Relaxed surfaces of Zr3ON (C2/m)

Miller indices refer to the conventional cell with roughly a = 5.6 Å, b = 9.7 Å, c = 5.6 Å, beta = 109.5°. A slab's termination, or an adsorbate's site, needn't be the most stable one. Unless it was free, the lattice is the bulk crystal's, which may come from another functional.

A (131) slab (10 N, 10 O and 30 Zr atoms), relaxed in r2SCAN:
50
Lattice="7.2322 0 0 -2.9416 8.7324 0 0 0 24.2496" pbc="T T F"
O 5.461 1.823 7.367
N 4 6.221 7.389
O 1.059 7.662 7.433
N 2.541 3.301 7.46
Zr 4.649 4.047 7.604
Zr 3.251 8.34 7.595
Zr 3.352 1.2 7.713
Zr 0.386 2.568 7.703
Zr 1.959 5.468 7.698
Zr -1.13 6.92 7.674
Zr 1.174 0.371 9.821
Zr 5.526 1.807 9.844
Zr 2.659 3.312 9.82
Zr 3.994 6.275 9.834
N -1.039 6.944 9.816
Zr 1.08 7.685 9.78
N 3.329 1.121 9.87
O 0.5 2.612 9.887
Zr -0.405 4.762 9.863
O 1.801 5.471 9.899
Zr -1.109 6.91 12.034
O 1.224 0.422 12.122
Zr 3.396 1.108 12.081
N 5.479 1.84 12.118
Zr 0.369 2.589 12.132
Zr 4.805 4.026 12.117
N -0.305 4.775 12.132
O 3.949 6.193 12.128
Zr 1.778 5.508 12.169
Zr 3.341 8.438 12.216
Zr 1.18 0.34 14.415
O 3.373 1.144 14.351
Zr 5.578 1.853 14.387
Zr 2.514 3.303 14.43
O 4.673 4.004 14.363
Zr -0.353 4.809 14.405
N 1.845 5.494 14.379
Zr 4 6.244 14.429
N 3.271 8.403 14.434
Zr 1.152 7.663 14.47
Zr 4.788 4.047 16.547
Zr 1.822 5.415 16.537
Zr 3.214 1.147 16.551
Zr 0.525 2.568 16.646
Zr 3.362 8.428 16.575
Zr -1.019 7.007 16.655
N 2.633 3.314 16.79
O 1.173 7.686 16.816
N 1.174 0.395 16.86
O -0.287 4.792 16.882

A (10-1) slab (10 N, 10 O and 30 Zr atoms), relaxed in r2SCAN:
50
Lattice="6.4364 0 0 0 9.7305 0 0 0 24.2599" pbc="T T F"
O 0.014 1.611 7.323
O 0.014 8.12 7.323
N 3.218 1.596 7.362
N 3.218 8.135 7.362
Zr 1.681 0 7.544
Zr 4.779 0 7.567
Zr 1.63 3.124 7.699
Zr 4.812 3.116 7.692
Zr 1.63 6.607 7.699
Zr 4.812 6.614 7.692
Zr 0.009 1.621 9.825
Zr 3.214 1.608 9.814
Zr 0.009 8.11 9.825
Zr 3.214 8.123 9.814
N 1.619 3.244 9.87
O 4.82 3.258 9.902
Zr 0.027 4.865 9.851
Zr 3.191 4.865 9.884
N 1.619 6.486 9.87
O 4.82 6.472 9.902
Zr 1.576 0 12.124
Zr 4.871 0 12.136
N 0.005 1.59 12.13
O 3.223 1.596 12.13
Zr 1.581 3.17 12.079
Zr 1.581 6.561 12.079
N 0.005 8.141 12.13
O 3.223 8.135 12.13
Zr 4.865 3.17 12.181
Zr 4.865 6.561 12.181
Zr 0 1.621 14.435
Zr 3.232 1.608 14.446
N 4.827 3.244 14.39
O 1.626 3.258 14.358
Zr 3.255 4.865 14.376
Zr 6.419 4.865 14.409
O 1.626 6.472 14.358
N 4.827 6.486 14.39
Zr 0 8.11 14.435
Zr 3.232 8.123 14.446
Zr 1.635 3.116 16.567
Zr 4.816 3.124 16.561
Zr 1.635 6.614 16.567
Zr 4.816 6.607 16.561
Zr 1.667 0 16.693
Zr 4.765 0 16.716
N 3.228 1.596 16.898
O 6.433 1.611 16.937
N 3.228 8.135 16.898
O 6.433 8.12 16.937

A (11-1) slab (6 N, 6 O and 18 Zr atoms), relaxed in r2SCAN:
30
Lattice="5.6177 0 0 -1.8408 6.1676 0 0 0 26.1068" pbc="T T F"
Zr 0.391 0.071 7.739
Zr -0.478 3.247 7.78
O 1.395 2.062 8.106
N 0.456 5.18 8.096
Zr 3.13 0.877 8.824
Zr 2.194 4.059 8.863
O 4.083 2.892 9.597
N 3.196 5.989 9.607
Zr 0.379 1.773 10.286
Zr -0.55 4.879 10.287
Zr 2.364 5.771 11.642
Zr 3.297 2.627 11.692
N 5.145 1.516 12.392
O 4.212 4.627 12.398
Zr 0.469 3.448 13.041
Zr 1.374 0.445 13.066
N 2.316 2.377 13.715
O 1.408 5.434 13.709
Zr 4.164 1.266 14.415
Zr 3.256 4.289 14.464
Zr 1.465 2.12 15.821
Zr 0.552 5.182 15.82
O 3.378 1.001 16.51
N 2.424 4.072 16.5
Zr 3.426 6.002 17.244
Zr 4.331 3.016 17.283
O 0.448 1.831 18
N -0.454 4.88 18.011
Zr 2.321 0.646 18.327
Zr 1.452 3.823 18.368

A (001) slab (6 N, 6 O and 18 Zr atoms), relaxed in r2SCAN:
30
Lattice="5.6172 0 0 2.8086 4.8653 0 0 0 30.8378" pbc="T T F"
O 5.502 1.546 7.759
Zr 3.701 1.706 8.835
Zr 6.405 3.089 8.775
Zr 0.898 0.053 8.888
N 1.792 1.617 10.116
N 4.622 3.25 10.121
Zr 5.553 1.667 11.438
Zr 2.751 3.174 11.4
Zr 5.523 4.864 11.415
O 3.678 1.584 12.788
O 6.495 3.275 12.774
Zr 1.801 1.655 14.144
Zr 4.608 3.2 14.14
Zr 7.454 4.86 14.124
N 5.521 1.6 15.42
N 2.717 3.265 15.418
Zr 0.783 0.005 16.714
Zr 3.629 1.666 16.698
Zr 6.436 3.21 16.694
O 4.559 3.281 18.05
O 1.743 1.59 18.063
Zr 2.714 0.001 19.423
Zr 5.487 1.692 19.438
Zr 2.684 3.198 19.4
N 3.616 1.615 20.716
N 6.446 3.248 20.722
Zr 7.339 4.813 21.95
Zr 4.537 3.16 22.003
Zr 1.833 1.776 22.063
O 2.736 3.319 23.079

A (130) slab (8 N, 8 O and 24 Zr atoms), relaxed in r2SCAN:
40
Lattice="5.6228 0 0 -2.8998 9.2873 0 0 0 26.0157" pbc="T T F"
O 2.272 4.936 7.842
Zr 0.733 6.229 8.213
Zr 1.826 2.965 8.329
Zr -0.217 9.204 8.388
N 0.836 1.072 8.748
N -1.121 7.29 8.779
Zr 3.666 5.408 9.497
Zr 2.73 8.45 9.475
Zr 4.728 2.146 9.592
O 2.722 3.355 10.209
O 3.706 0.246 10.289
Zr 1.791 1.343 10.945
Zr -0.096 7.514 10.931
Zr 0.744 4.435 10.985
N -1.086 5.593 11.584
N -0.105 2.466 11.651
Zr 4.646 0.542 12.329
Zr 3.654 3.646 12.27
Zr 2.733 6.69 12.363
O 1.746 4.733 13.015
O 0.8 7.836 13
Zr 0.8 2.741 13.686
Zr -0.187 5.88 13.653
Zr -1.108 8.924 13.746
N -0.072 0.816 14.365
N -1.991 6.977 14.431
Zr 1.802 8.135 15.031
Zr 3.655 1.939 15.071
Zr 2.642 5.055 15.084
O 1.74 3.037 15.726
O -0.176 9.215 15.807
Zr 0.717 1.136 16.424
Zr -0.184 4.12 16.54
Zr -1.12 7.162 16.519
N 3.667 5.28 17.237
N 4.61 2.21 17.268
Zr 2.763 3.365 17.628
Zr 3.62 0.317 17.687
Zr 1.813 6.341 17.802
O 0.274 7.634 18.174

A (13-1) slab (8 N, 8 O and 24 Zr atoms), relaxed in r2SCAN:
40
Lattice="6.4364 0 0 -1.6164 8.4517 0 0 0 25.5746" pbc="T T F"
N -0.003 8.335 7.903
O 3.21 8.376 7.946
Zr 0.055 0.938 8.706
Zr 3.17 0.952 8.702
Zr 4.774 3.84 8.833
Zr -0.013 6.507 8.795
Zr 3.227 6.502 8.826
Zr 1.652 3.781 8.861
N 1.61 1.82 10.073
O 4.824 1.795 10.098
O -0.016 4.601 10.197
N 3.225 4.631 10.19
Zr 0.038 2.721 11.433
Zr 3.185 2.768 11.4
Zr 1.634 5.608 11.438
Zr 4.797 5.594 11.462
Zr -0.036 8.436 11.505
Zr 3.246 8.393 11.547
N 0.007 0.945 12.792
O 3.224 0.941 12.778
O -0.001 6.495 12.796
N 3.216 6.491 12.783
Zr 4.797 7.494 14.028
Zr 1.589 1.828 14.136
Zr 4.862 1.842 14.112
Zr 3.185 4.715 14.142
Zr 1.643 7.451 14.07
Zr 0.038 4.668 14.175
N -0.002 2.804 15.384
O 3.239 2.835 15.377
N 1.613 5.616 15.501
O 4.836 5.64 15.476
Zr -0.004 0.933 16.749
Zr 4.886 3.595 16.741
Zr 1.571 3.655 16.713
Zr 3.236 0.928 16.779
Zr 0.053 6.483 16.872
Zr 3.168 6.498 16.869
O 4.833 7.511 17.628
N 1.61 7.553 17.672

A (021) slab (6 N, 6 O and 18 Zr atoms), relaxed in r2SCAN:
30
Lattice="5.6172 0 0 -0.8734 7.1792 0 0 0 25.0171" pbc="T T F"
Zr 0.799 3.545 7.672
O -0.196 5.5 7.742
Zr 0.073 0.394 8.138
N 4.677 2.423 8.238
Zr 3.77 4.468 8.654
Zr 2.893 1.603 9.178
N 1.837 3.568 9.529
Zr 0.98 5.635 9.83
O 0.926 0.571 10.095
Zr -0.043 2.61 10.406
Zr 3.731 6.718 11.051
O 3.673 1.634 11.352
Zr 2.728 3.714 11.579
N 1.849 5.738 11.905
Zr 1.793 0.56 12.172
Zr -0.046 4.864 12.845
N 4.641 6.865 13.112
Zr 4.636 1.71 13.438
O 3.691 3.79 13.665
Zr 2.76 5.886 13.966
Zr 1.79 2.814 14.611
O 0.821 4.853 14.922
Zr -0.107 6.968 15.187
N -0.09 1.856 15.488
Zr 4.471 3.821 15.839
Zr 3.594 0.957 16.363
N 2.687 3.001 16.779
Zr 1.674 5.03 16.879
Zr 0.948 1.879 17.345
O 1.069 7.103 17.275

A (111) slab (8 N, 8 O and 24 Zr atoms), relaxed in r2SCAN:
40
Lattice="5.6177 0 0 -1.842 8.4054 0 0 0 27.1561" pbc="T T F"
Zr -1.242 8.072 7.691
Zr 3.415 1.035 8.461
N 0.485 7.293 8.459
O 4.281 3.161 8.589
Zr -0.497 5.203 8.695
N 5.182 0.184 9.503
Zr 0.423 2.292 9.536
O 1.38 4.418 9.482
Zr 2.249 6.577 9.464
Zr 3.198 3.558 10.504
Zr -0.431 7.791 10.57
Zr 4.237 0.645 11.471
N -0.536 2.737 11.527
Zr 0.409 4.822 11.586
O 1.464 6.934 11.563
Zr 1.319 1.961 12.543
N 2.31 3.995 12.539
Zr 3.256 6.063 12.624
O -1.395 8.205 12.561
Zr 4.136 3.105 13.544
Zr 0.512 7.418 13.612
Zr 1.392 4.459 14.532
Zr 5.171 0.156 14.613
O 0.426 2.317 14.595
N 2.338 6.527 14.617
O 3.183 3.588 15.593
Zr 4.239 5.701 15.57
N -0.434 7.785 15.629
Zr 2.253 1.471 15.685
Zr -0.539 2.732 16.586
Zr 1.45 6.964 16.652
Zr -1.393 8.231 17.62
N 1.308 1.933 17.653
Zr 2.399 3.945 17.692
O 3.268 6.104 17.675
Zr -0.473 5.319 18.461
O 0.367 7.361 18.567
Zr 3.075 1.082 18.695
N 4.163 3.229 18.698
Zr 0.272 2.451 19.465

A (001) slab (6 N, 6 O and 18 Zr atoms), relaxed in r2SCAN with the first 10 atoms held:
30
Lattice="5.6172 0 0 2.8086 4.8653 0 0 0 29.5026" pbc="T T F"
Zr 4.641 0 12.779
Zr 1.797 1.664 12.806
Zr 4.606 3.201 12.806
N 5.523 1.592 14.084
N 2.714 3.273 14.084
Zr 0.788 0 15.388
Zr 3.632 1.664 15.361
Zr 6.44 3.201 15.361
O 1.747 1.601 16.723
O 4.555 3.264 16.723
Zr 3.607 1.735 7.498
Zr 6.416 3.13 7.498
Zr 0.907 0 7.596
N 1.801 1.598 8.821
N 4.609 3.267 8.821
Zr 2.755 0 10.088
Zr 5.551 1.675 10.062
Zr 2.742 3.19 10.062
O 3.68 1.611 11.449
O 6.489 3.254 11.449
Zr 2.693 0 18.106
Zr 5.48 1.683 18.064
Zr 2.672 3.183 18.064
N 3.617 1.645 19.416
N 6.426 3.22 19.416
Zr 4.46 0 20.642
Zr 1.742 1.749 20.747
Zr 4.551 3.116 20.747
O 5.53 1.539 21.688
O 2.721 3.327 21.688

A (110) slab (6 N, 6 O and 18 Zr atoms), relaxed in r2SCAN:
30
Lattice="5.6228 0 0 -0.9666 5.534 0 0 0 28.2086" pbc="T T F"
Zr 1.676 4.763 7.663
O 3.543 1.175 8.012
Zr 4.661 3.102 8.392
N -0.091 5.215 8.611
Zr 1.717 1.692 9.121
Zr 4.653 0.247 9.746
N -0.141 2.337 10.231
Zr 0.87 4.396 10.612
O 2.731 0.942 11.028
Zr 3.692 2.973 11.42
Zr 0.783 1.586 12.12
O 1.757 3.613 12.565
Zr 3.641 0.145 12.981
N 4.558 2.142 13.336
Zr -0.174 4.177 13.719
Zr 2.72 2.855 14.49
N 3.611 4.889 14.873
Zr -0.129 1.353 15.227
O 0.789 3.419 15.644
Zr 1.763 5.446 16.089
Zr 4.477 4.059 16.788
O 0.782 0.556 17.181
Zr 1.676 2.636 17.597
N 2.687 4.694 17.977
Zr 4.483 1.25 18.462
Zr 0.829 5.34 19.087
N 2.637 1.817 19.598
Zr 3.508 3.93 19.816
O -0.03 0.322 20.196
Zr 0.87 2.269 20.545

A (311) slab (14 N, 14 O and 42 Zr atoms), relaxed in r2SCAN:
70
Lattice="8.6049 0 0 -1.196 11.1745 0 0 0 25.9969" pbc="T T F"
O 4.207 6.634 7.817
Zr 7.112 10.58 7.937
Zr 6.803 2.125 8.337
N 3.041 3.551 8.279
Zr 5.759 7.848 8.519
Zr 4.138 10.565 8.685
Zr 4.589 4.808 8.762
N -0.887 8.854 8.97
O -0.262 3.341 9.121
Zr 3.416 1.749 9.194
Zr 2.758 7.236 9.271
N 7.139 0.31 9.532
O 6.521 5.978 9.526
Zr 1.598 4.256 9.559
Zr 0.998 9.905 9.701
Zr -0.33 7.172 10.2
Zr 0.336 1.421 10.292
N 3.387 5.515 10.453
O 2.88 11.13 10.464
Zr 7.094 4.134 10.79
Zr 6.513 9.715 10.82
O 2.222 2.626 10.949
N 1.571 8.133 10.943
Zr 5.947 1.179 11.175
Zr 5.23 6.725 11.331
Zr 3.4 9.309 11.662
Zr 4.055 3.842 11.777
N 7.705 2.331 12.014
O 7.154 7.867 12.062
Zr 2.821 0.798 12.226
Zr 2.138 6.341 12.165
O 5.289 10.542 12.506
N 5.855 4.92 12.554
Zr 0.955 3.344 12.736
Zr 0.451 9.028 12.673
Zr 8.335 0.569 13.261
Zr 7.643 6.059 13.324
N 2.239 10.167 13.443
O 2.805 4.545 13.491
Zr 6.469 3.115 13.771
Zr 5.956 8.746 13.832
O 0.939 7.22 13.935
N 1.585 1.581 13.983
Zr 5.235 0.07 14.22
Zr 4.694 5.778 14.335
Zr 2.864 8.362 14.666
Zr 3.343 2.733 14.822
O 7.068 1.287 15.048
N 6.522 6.954 15.053
Zr 1.581 5.372 15.177
Zr 0.999 10.953 15.207
O 5.214 3.957 15.533
N 4.707 9.572 15.544
Zr 0.349 2.491 15.705
Zr -0.181 7.915 15.797
Zr 7.096 5.182 16.296
Zr 6.496 10.831 16.438
N 2.151 3.603 16.465
O 1.573 9.109 16.47
Zr 5.336 7.851 16.726
Zr 5.874 2.164 16.803
O 0.947 0.571 16.876
N 0.376 6.233 17.027
Zr 3.504 10.279 17.235
Zr 3.956 4.522 17.312
Zr 2.335 7.239 17.478
N 6.249 0.362 17.718
Zr 2.487 1.788 17.659
Zr 0.982 4.507 18.06
O 3.887 8.453 18.18

A (20-1) slab (8 N, 8 O and 24 Zr atoms), relaxed in r2SCAN:
40
Lattice="7.2322 0 0 -0.6862 7.1995 0 0 0 26.0836" pbc="T T F"
O 5.351 6.092 7.733
Zr 3.426 5.833 8.329
Zr 6.173 0.883 8.398
Zr 1.024 3.244 8.351
N 4.016 0.758 8.774
N 6.186 3.087 8.787
Zr 4.113 2.845 9.486
Zr 6.249 5.191 9.524
Zr 2.007 0.586 9.638
O 1.896 2.745 10.301
O 4.039 5.059 10.265
Zr 4.724 0.082 10.984
Zr 6.924 2.506 10.992
Zr 1.826 4.908 10.983
N -0.271 4.687 11.661
N 1.869 7.024 11.686
Zr 2.577 1.974 12.348
Zr 4.836 4.412 12.332
Zr -0.292 6.84 12.303
O 4.768 6.593 13.024
O 0.421 1.84 13.06
Zr 2.612 6.459 13.735
Zr 5.482 1.594 13.781
Zr 0.353 4.021 13.752
N 3.32 1.409 14.398
N 5.461 3.746 14.423
Zr 1.152 1.151 15.1
Zr 3.363 3.525 15.1
Zr 5.497 5.927 15.092
O 1.15 3.374 15.819
O 3.293 5.688 15.782
Zr 3.868 0.648 16.445
Zr 6.172 3.243 16.559
Zr 1.077 5.588 16.598
N 1.859 0.475 17.31
N 6.235 5.346 17.296
Zr 6.935 0.351 17.685
Zr 4.165 5.189 17.733
Zr 1.764 2.6 17.755
O -0.162 2.341 18.35
